Relaxed structures from a DFT study of SiIOC(CH3)(CHC(CH3)(O)) adsorbed on Si-terminated NiSi2(111)

They can include metastable forms and reference structures, such as a clean host or a free molecule. Learned potentials proposed many of the starting structures, and made any amorphous part.

A slab (C5H7INi36O2Si73), relaxed in rev-vdW-DF2 with the first 54 atoms held:
124
Lattice="11.5344 0 0 -5.7672 9.9891 0 0 0 27.5" pbc="T T F"
Si 0 2.22 6
Si 3.845 2.22 6
Si 7.69 2.22 6
Si -1.922 5.55 6
Si 1.922 5.55 6
Si 5.767 5.55 6
Si -3.845 8.879 6
Si 0 8.879 6
Si 3.845 8.879 6
Ni 1.922 1.11 6.785
Ni 5.767 1.11 6.785
Ni 9.612 1.11 6.785
Ni 0 4.44 6.785
Ni 3.845 4.44 6.785
Ni 7.69 4.44 6.785
Ni -1.922 7.769 6.785
Ni 1.922 7.769 6.785
Ni 5.767 7.769 6.785
Si 0 0 7.57
Si 3.845 0 7.57
Si 7.69 0 7.57
Si -1.922 3.33 7.57
Si 1.922 3.33 7.57
Si 5.767 3.33 7.57
Si -3.845 6.659 7.57
Si 0 6.659 7.57
Si 3.845 6.659 7.57
Si 1.922 1.11 9.139
Si 5.767 1.11 9.139
Si 9.612 1.11 9.139
Si 0 4.44 9.139
Si 3.845 4.44 9.139
Si 7.69 4.44 9.139
Si -1.922 7.769 9.139
Si 1.922 7.769 9.139
Si 5.767 7.769 9.139
Ni 0 0 9.924
Ni 3.845 0 9.924
Ni 7.69 0 9.924
Ni -1.922 3.33 9.924
Ni 1.922 3.33 9.924
Ni 5.767 3.33 9.924
Ni -3.845 6.659 9.924
Ni 0 6.659 9.924
Ni 3.845 6.659 9.924
Si 0 2.22 10.709
Si 3.845 2.22 10.709
Si 7.69 2.22 10.709
Si -1.922 5.55 10.709
Si 1.922 5.55 10.709
Si 5.767 5.55 10.709
Si -3.845 8.879 10.709
Si 0 8.879 10.709
Si 3.845 8.879 10.709
Si -1.888 3.306 12.274
Si 1.954 3.32 12.271
Si 5.799 3.313 12.281
Si -3.816 6.643 12.279
Si 0.03 6.634 12.269
Si 3.883 6.644 12.277
Si -5.735 9.966 12.275
Si -1.894 9.968 12.278
Si 1.958 9.96 12.286
Ni 0.038 2.199 13.044
Ni 3.868 2.209 13.045
Ni 0.031 8.836 13.038
Ni 7.731 2.197 13.065
Ni -1.888 5.522 13.058
Ni 1.96 5.546 13.057
Ni 5.801 5.531 13.076
Ni -3.815 8.858 13.054
Ni 3.883 8.851 13.075
Si 5.791 1.073 13.786
Si 9.654 1.083 13.848
Si 0.046 4.42 13.831
Si 7.722 4.416 13.814
Si 1.959 1.084 13.854
Si 3.871 4.421 13.854
Si -1.891 7.744 13.854
Si 5.809 7.746 13.888
Si 1.954 7.76 13.898
Si 0.089 2.171 15.415
Si 3.876 2.192 15.447
Si -1.886 5.488 15.435
Si 1.974 5.545 15.442
Si 0.023 8.822 15.443
Si -3.792 8.86 15.442
Si 7.745 2.15 15.473
Si 5.819 5.521 15.488
Si 3.916 8.837 15.485
Ni 5.777 1.046 16.027
Ni 9.694 1.067 16.136
Ni 0.065 4.406 16.118
Ni 3.885 4.422 16.145
Ni 7.708 4.356 16.107
Ni -1.903 7.698 16.149
Ni 1.978 1.075 16.169
Ni 5.842 7.727 16.204
Ni 1.967 7.78 16.217
Si 5.79 3.223 16.948
Si -1.814 3.255 16.924
Si 1.968 3.304 16.883
Si 0.041 6.627 16.9
Si 3.88 6.636 16.915
Si -1.859 9.94 16.9
Si -5.711 9.959 16.924
Si 7.719 0.072 16.982
Si -3.803 6.593 17.009
Si 8.32 4.53 18.386
O 7.613 0.609 18.59
C 5.983 3.185 18.96
H 5.142 5.183 19.201
H 0.17 8.586 19.237
C 6.467 0.669 19.347
O 7.303 3.645 19.34
H 3.949 3.872 19.363
C 5.746 1.802 19.494
C 4.987 4.162 19.582
I -1.672 5.6 20.047
C 0.345 9.363 20.002
H 4.86 1.708 20.129
H 1.182 9.012 20.627
H -0.556 9.453 20.621
H 5.138 4.17 20.674

A slab (C5H7INi36O2Si73), relaxed in rev-vdW-DF2 with the first 54 atoms held:
124
Lattice="11.5344 0 0 -5.7672 9.9891 0 0 0 27.5" pbc="T T F"
Si 0 2.22 6
Si 3.845 2.22 6
Si 7.69 2.22 6
Si -1.922 5.55 6
Si 1.922 5.55 6
Si 5.767 5.55 6
Si -3.845 8.879 6
Si 0 8.879 6
Si 3.845 8.879 6
Ni 1.922 1.11 6.785
Ni 5.767 1.11 6.785
Ni 9.612 1.11 6.785
Ni 0 4.44 6.785
Ni 3.845 4.44 6.785
Ni 7.69 4.44 6.785
Ni -1.922 7.769 6.785
Ni 1.922 7.769 6.785
Ni 5.767 7.769 6.785
Si 0 0 7.57
Si 3.845 0 7.57
Si 7.69 0 7.57
Si -1.922 3.33 7.57
Si 1.922 3.33 7.57
Si 5.767 3.33 7.57
Si -3.845 6.659 7.57
Si 0 6.659 7.57
Si 3.845 6.659 7.57
Si 1.922 1.11 9.139
Si 5.767 1.11 9.139
Si 9.612 1.11 9.139
Si 0 4.44 9.139
Si 3.845 4.44 9.139
Si 7.69 4.44 9.139
Si -1.922 7.769 9.139
Si 1.922 7.769 9.139
Si 5.767 7.769 9.139
Ni 0 0 9.924
Ni 3.845 0 9.924
Ni 7.69 0 9.924
Ni -1.922 3.33 9.924
Ni 1.922 3.33 9.924
Ni 5.767 3.33 9.924
Ni -3.845 6.659 9.924
Ni 0 6.659 9.924
Ni 3.845 6.659 9.924
Si 0 2.22 10.709
Si 3.845 2.22 10.709
Si 7.69 2.22 10.709
Si -1.922 5.55 10.709
Si 1.922 5.55 10.709
Si 5.767 5.55 10.709
Si -3.845 8.879 10.709
Si 0 8.879 10.709
Si 3.845 8.879 10.709
Si -1.892 3.304 12.282
Si 1.947 3.311 12.29
Si 5.798 3.3 12.278
Si 3.874 6.648 12.276
Si -3.798 6.653 12.273
Si 0.031 6.652 12.274
Si -5.744 9.969 12.281
Si -1.904 9.971 12.276
Si 1.931 9.952 12.279
Ni 7.712 2.172 13.04
Ni -1.871 5.541 13.038
Ni 5.814 5.54 13.034
Ni 0.029 2.196 13.051
Ni 3.879 2.192 13.059
Ni 1.954 5.548 13.058
Ni -3.814 8.862 13.062
Ni -0.006 8.856 13.091
Ni 3.862 8.855 13.055
Si 3.877 4.423 13.754
Si 7.745 4.41 13.758
Si 5.792 7.761 13.839
Si 1.952 1.09 13.877
Si 5.793 1.083 13.888
Si 9.643 1.079 13.86
Si 0.038 4.418 13.857
Si -1.92 7.734 13.932
Si 1.934 7.762 13.864
Si 7.731 2.147 15.436
Si -1.843 5.522 15.447
Si 5.882 5.525 15.404
Si 0.023 2.179 15.451
Si 3.886 2.196 15.479
Si 1.989 5.532 15.486
Si -0.015 8.834 15.488
Si 3.866 8.836 15.468
Si -3.821 8.866 15.471
Ni 3.948 4.433 15.989
Ni 7.822 4.355 15.989
Ni 0.085 4.401 16.147
Ni 5.789 7.751 16.116
Ni 1.96 1.113 16.179
Ni 5.787 1.071 16.203
Ni 9.649 1.057 16.167
Ni 1.923 7.753 16.154
Ni -1.95 7.708 16.266
Si -1.858 3.294 16.89
Si 2.025 3.34 16.931
Si 5.851 3.355 16.885
Si 0.034 6.603 16.941
Si 3.865 6.596 16.946
Si -5.724 9.953 16.91
Si -1.918 9.959 16.941
Si 1.954 9.96 16.908
Si 7.577 6.493 17.047
O 2.428 3.623 18.549
Si 6.324 4.998 18.58
C 3.878 6.362 18.94
H -0.099 3.987 19.33
C 1.935 4.661 19.309
H 5.154 8.1 19.254
H 3.404 8.466 19.271
O 4.933 5.469 19.359
C 2.55 5.859 19.434
C 4.168 7.728 19.566
C 0.685 4.3 20.043
H 2.015 6.57 20.07
I 7.764 4.053 20.383
H 0.304 5.136 20.642
H 0.882 3.44 20.704
H 4.16 7.63 20.664

A slab (C5H7INi36O2Si73), relaxed in rev-vdW-DF2 with the first 54 atoms held:
124
Lattice="11.5344 0 0 -5.7672 9.9891 0 0 0 27.5" pbc="T T F"
Si 0 2.22 6
Si 3.845 2.22 6
Si 7.69 2.22 6
Si -1.922 5.55 6
Si 1.922 5.55 6
Si 5.767 5.55 6
Si -3.845 8.879 6
Si 0 8.879 6
Si 3.845 8.879 6
Ni 1.922 1.11 6.785
Ni 5.767 1.11 6.785
Ni 9.612 1.11 6.785
Ni 0 4.44 6.785
Ni 3.845 4.44 6.785
Ni 7.69 4.44 6.785
Ni -1.922 7.769 6.785
Ni 1.922 7.769 6.785
Ni 5.767 7.769 6.785
Si 0 0 7.57
Si 3.845 0 7.57
Si 7.69 0 7.57
Si -1.922 3.33 7.57
Si 1.922 3.33 7.57
Si 5.767 3.33 7.57
Si -3.845 6.659 7.57
Si 0 6.659 7.57
Si 3.845 6.659 7.57
Si 1.922 1.11 9.139
Si 5.767 1.11 9.139
Si 9.612 1.11 9.139
Si 0 4.44 9.139
Si 3.845 4.44 9.139
Si 7.69 4.44 9.139
Si -1.922 7.769 9.139
Si 1.922 7.769 9.139
Si 5.767 7.769 9.139
Ni 0 0 9.924
Ni 3.845 0 9.924
Ni 7.69 0 9.924
Ni -1.922 3.33 9.924
Ni 1.922 3.33 9.924
Ni 5.767 3.33 9.924
Ni -3.845 6.659 9.924
Ni 0 6.659 9.924
Ni 3.845 6.659 9.924
Si 0 2.22 10.709
Si 3.845 2.22 10.709
Si 7.69 2.22 10.709
Si -1.922 5.55 10.709
Si 1.922 5.55 10.709
Si 5.767 5.55 10.709
Si -3.845 8.879 10.709
Si 0 8.879 10.709
Si 3.845 8.879 10.709
Si 3.884 0.003 12.272
Si -1.896 3.315 12.273
Si 1.949 3.306 12.28
Si 5.783 3.306 12.276
Si 0.038 6.636 12.284
Si 3.874 6.631 12.281
Si -3.809 6.651 12.274
Si -5.731 9.976 12.277
Si 1.953 9.968 12.272
Ni 0.024 2.201 13.047
Ni 7.713 2.198 13.041
Ni 5.804 5.521 13.049
Ni -3.788 8.886 13.037
Ni 0.033 8.865 13.048
Ni 3.861 2.212 13.114
Ni -1.894 5.536 13.063
Ni 1.964 5.513 13.08
Ni 3.88 8.856 13.052
Si 9.635 1.089 13.834
Si 7.724 4.41 13.85
Si 1.955 7.747 13.824
Si 5.825 7.761 13.777
Si 1.932 1.095 13.913
Si 5.791 1.093 13.867
Si 0.03 4.415 13.856
Si 3.891 4.427 13.916
Si -1.885 7.763 13.856
Si -0.013 2.171 15.443
Si 7.724 2.18 15.413
Si 5.842 5.527 15.428
Si -3.758 8.884 15.433
Si 0.057 8.857 15.43
Si 3.833 2.21 15.52
Si -1.872 5.531 15.45
Si 1.972 5.485 15.488
Si 3.911 8.857 15.452
Ni 5.882 7.757 16.019
Ni 9.619 1.07 16.131
Ni 1.981 7.724 16.097
Ni 1.898 1.083 16.235
Ni 5.785 1.087 16.17
Ni 0.026 4.403 16.154
Ni 7.741 4.399 16.158
Ni -1.843 7.759 16.161
Ni 3.944 4.453 16.263
Si -1.883 3.285 16.897
Si 5.853 3.295 16.908
Si 0.071 6.639 16.902
Si -3.787 6.659 16.853
Si 3.977 6.736 16.89
Si 1.955 9.933 16.88
Si -1.921 9.969 16.944
Si 1.826 3.266 17.049
Si 5.734 9.904 17.034
Si 3.349 4.283 18.476
O 5.42 9.555 18.665
C 4.082 6.829 18.855
H 5.886 5.585 18.98
H 9.382 1.417 19.339
O 3.154 5.755 19.251
H 6.156 7.326 19.282
C 4.216 9.347 19.318
C 5.457 6.495 19.432
C 3.592 8.145 19.375
H 2.645 8.109 19.918
C 9.503 0.575 20.041
I 4.338 2.674 20.111
H 5.339 6.317 20.513
H 8.548 0.393 20.551
H 10.257 0.88 20.784

A slab (C5H7INi36O2Si73), relaxed in rev-vdW-DF2 with the first 54 atoms held:
124
Lattice="11.5344 0 0 -5.7672 9.9891 0 0 0 27.5" pbc="T T F"
Si 0 2.22 6
Si 3.845 2.22 6
Si 7.69 2.22 6
Si -1.922 5.55 6
Si 1.922 5.55 6
Si 5.767 5.55 6
Si -3.845 8.879 6
Si 0 8.879 6
Si 3.845 8.879 6
Ni 1.922 1.11 6.785
Ni 5.767 1.11 6.785
Ni 9.612 1.11 6.785
Ni 0 4.44 6.785
Ni 3.845 4.44 6.785
Ni 7.69 4.44 6.785
Ni -1.922 7.769 6.785
Ni 1.922 7.769 6.785
Ni 5.767 7.769 6.785
Si 0 0 7.57
Si 3.845 0 7.57
Si 7.69 0 7.57
Si -1.922 3.33 7.57
Si 1.922 3.33 7.57
Si 5.767 3.33 7.57
Si -3.845 6.659 7.57
Si 0 6.659 7.57
Si 3.845 6.659 7.57
Si 1.922 1.11 9.139
Si 5.767 1.11 9.139
Si 9.612 1.11 9.139
Si 0 4.44 9.139
Si 3.845 4.44 9.139
Si 7.69 4.44 9.139
Si -1.922 7.769 9.139
Si 1.922 7.769 9.139
Si 5.767 7.769 9.139
Ni 0 0 9.924
Ni 3.845 0 9.924
Ni 7.69 0 9.924
Ni -1.922 3.33 9.924
Ni 1.922 3.33 9.924
Ni 5.767 3.33 9.924
Ni -3.845 6.659 9.924
Ni 0 6.659 9.924
Ni 3.845 6.659 9.924
Si 0 2.22 10.709
Si 3.845 2.22 10.709
Si 7.69 2.22 10.709
Si -1.922 5.55 10.709
Si 1.922 5.55 10.709
Si 5.767 5.55 10.709
Si -3.845 8.879 10.709
Si 0 8.879 10.709
Si 3.845 8.879 10.709
Si -1.889 3.312 12.277
Si 1.961 3.316 12.269
Si 5.805 3.311 12.269
Si -3.811 6.646 12.273
Si 0.025 6.643 12.278
Si 3.883 6.647 12.276
Si -5.731 9.971 12.287
Si -1.891 9.97 12.277
Si 1.955 9.969 12.285
Ni 0.048 2.207 13.038
Ni 3.882 2.203 13.047
Ni 1.963 5.534 13.049
Ni 5.805 5.532 13.043
Ni 7.725 2.199 13.056
Ni -1.896 5.532 13.052
Ni -3.808 8.863 13.076
Ni 0.027 8.859 13.069
Ni 3.886 8.859 13.08
Si 9.664 1.102 13.834
Si 0.037 4.421 13.828
Si 3.888 4.421 13.838
Si 1.958 7.755 13.805
Si 1.963 1.096 13.863
Si 5.803 1.097 13.853
Si 7.723 4.416 13.856
Si -1.888 7.744 13.874
Si 5.809 7.748 13.863
Si 0.07 2.22 15.44
Si 3.911 2.204 15.427
Si -1.895 5.507 15.43
Si 1.988 5.541 15.421
Si 5.849 5.507 15.419
Si 7.756 2.19 15.465
Si 0.03 8.844 15.471
Si -3.78 8.852 15.483
Si 3.93 8.865 15.52
Ni 5.814 1.085 16.145
Ni 9.702 1.104 16.098
Ni 0.062 4.443 16.113
Ni 3.908 4.427 16.132
Ni 1.983 7.779 16.089
Ni 1.999 1.102 16.158
Ni 7.743 4.401 16.166
Ni -1.874 7.727 16.188
Ni 5.832 7.724 16.151
Si -1.838 3.32 16.899
Si 1.972 3.32 16.895
Si 5.805 3.306 16.885
Si -3.798 6.621 16.919
Si -1.866 9.968 16.921
Si 1.965 9.967 16.946
Si 0.023 6.623 16.96
Si 3.911 6.639 16.955
Si -5.65 9.984 16.979
Si 1.935 7.1 18.374
H 9.572 1.124 18.673
O -5.616 9.883 18.679
C 9.388 0.113 19.047
C 2.188 9.741 18.989
C 4.748 9.373 19.241
H 7.222 1.741 19.446
H 5.427 7.337 19.434
O 1.903 8.407 19.4
H 5.97 0.471 19.494
C 7.021 0.696 19.726
I 1.978 5.171 19.986
C 4.97 8.137 20.039
H 4.045 7.779 20.503
H 7.182 0.587 20.811
H 5.693 8.379 20.837
